Relaxed structures: Fr2PtI6

The outermost plane of Fr on both faces of a (111) film of Fr2PtI6 was replaced by Rb or Cs. The film has 18 atoms in its cell. They relaxed, at the in-plane lattice that an earlier step gave it.

A (111) film of Fr2PtI6, about 13 Å thick (on the ordered crystal's own axes), relaxed in PBEsol:
18
Lattice="8.0448 0 0 -4.0224 6.967 0 0 0 22.853" pbc="T T F"
Fr 0 0 6.648
I -1.895 3.551 6.595
I 1.895 3.551 6.595
I 0 6.833 6.595
Pt 0 4.645 8.132
I 0 2.466 9.694
I -1.887 5.734 9.694
I 1.887 5.734 9.694
Fr 4.022 2.322 9.765
Fr 0 4.645 13.088
I 2.135 1.233 13.159
I 5.909 1.233 13.159
I 4.022 4.501 13.159
Pt 4.022 2.322 14.721
Fr 0 0 16.205
I 4.022 0.134 16.258
I 2.127 3.416 16.258
I 5.917 3.416 16.258

A (111) film of Fr2PtI6, about 13 Å thick (on the ordered crystal's own axes), relaxed in r2SCAN:
18
Lattice="8.0448 0 0 -4.0224 6.967 0 0 0 22.853" pbc="T T F"
Fr 0 0 6.411
I -1.905 3.545 6.436
I 1.905 3.545 6.436
I 0 6.844 6.436
Pt 0 4.645 7.996
I 0 2.453 9.58
I -1.898 5.741 9.58
I 1.898 5.741 9.58
Fr 4.022 2.322 9.74
Fr 0 4.645 13.113
I 2.124 1.226 13.273
I 5.921 1.226 13.273
I 4.022 4.514 13.273
Pt 4.022 2.322 14.857
Fr 0 0 16.442
I 4.022 0.123 16.417
I 2.117 3.422 16.417
I 5.927 3.422 16.417

A (111) film of Fr2PtI6, about 13 Å thick (on the ordered crystal's own axes), with Rb for the outermost Fr, relaxed in PBEsol:
18
Lattice="8.0448 0 0 -4.0224 6.967 0 0 0 22.6717" pbc="T T F"
I -1.893 3.552 6.509
I 1.893 3.552 6.509
I 0 6.83 6.509
Rb 0 0 6.803
Pt 0 4.645 8.044
I 0 2.459 9.6
I -1.893 5.738 9.6
I 1.893 5.738 9.6
Fr 4.022 2.322 9.672
Fr 0 4.645 13
I 2.129 1.229 13.072
I 5.916 1.229 13.072
I 4.022 4.508 13.072
Pt 4.022 2.322 14.627
Rb 0 0 15.868
I 4.022 0.137 16.163
I 2.13 3.415 16.163
I 5.915 3.415 16.163

A (111) film of Fr2PtI6, about 13 Å thick (on the ordered crystal's own axes), with Rb for the outermost Fr, relaxed in r2SCAN:
18
Lattice="8.0448 0 0 -4.0224 6.967 0 0 0 22.6717" pbc="T T F"
I -1.903 3.546 6.351
I 1.903 3.546 6.351
I 0 6.842 6.351
Rb 0 0 6.605
Pt 0 4.645 7.907
I 0 2.447 9.488
I -1.903 5.743 9.488
I 1.903 5.743 9.488
Fr 4.022 2.322 9.652
Fr 0 4.645 13.02
I 2.119 1.224 13.184
I 5.926 1.224 13.184
I 4.022 4.52 13.184
Pt 4.022 2.322 14.765
Rb 0 0 16.067
I 4.022 0.125 16.321
I 2.119 3.421 16.321
I 5.925 3.421 16.321

A (111) film of Fr2PtI6, about 13 Å thick (on the ordered crystal's own axes), with Cs for the outermost Fr, relaxed in PBEsol:
18
Lattice="8.0448 0 0 -4.0224 6.967 0 0 0 22.6717" pbc="T T F"
I -1.893 3.552 6.503
I 1.893 3.552 6.503
I 0 6.831 6.503
Cs 0 0 6.635
Pt 0 4.645 8.039
I 0 2.465 9.601
I -1.888 5.734 9.601
I 1.888 5.734 9.601
Fr 4.022 2.322 9.674
Fr 0 4.645 12.998
I 2.135 1.233 13.07
I 5.91 1.233 13.07
I 4.022 4.502 13.07
Pt 4.022 2.322 14.632
Cs 0 0 16.037
I 4.022 0.136 16.168
I 2.129 3.415 16.168
I 5.916 3.415 16.168

A (111) film of Fr2PtI6, about 13 Å thick (on the ordered crystal's own axes), with Cs for the outermost Fr, relaxed in r2SCAN:
18
Lattice="8.0448 0 0 -4.0224 6.967 0 0 0 22.6717" pbc="T T F"
I -1.905 3.545 6.346
I 1.905 3.545 6.346
I 0 6.844 6.346
Cs 0 0 6.408
Pt 0 4.645 7.906
I 0 2.452 9.49
I -1.898 5.741 9.49
I 1.898 5.741 9.49
Fr 4.022 2.322 9.651
Fr 0 4.645 13.021
I 2.124 1.226 13.182
I 5.921 1.226 13.182
I 4.022 4.515 13.182
Pt 4.022 2.322 14.766
Cs 0 0 16.263
I 4.022 0.123 16.326
I 2.118 3.422 16.326
I 5.927 3.422 16.326
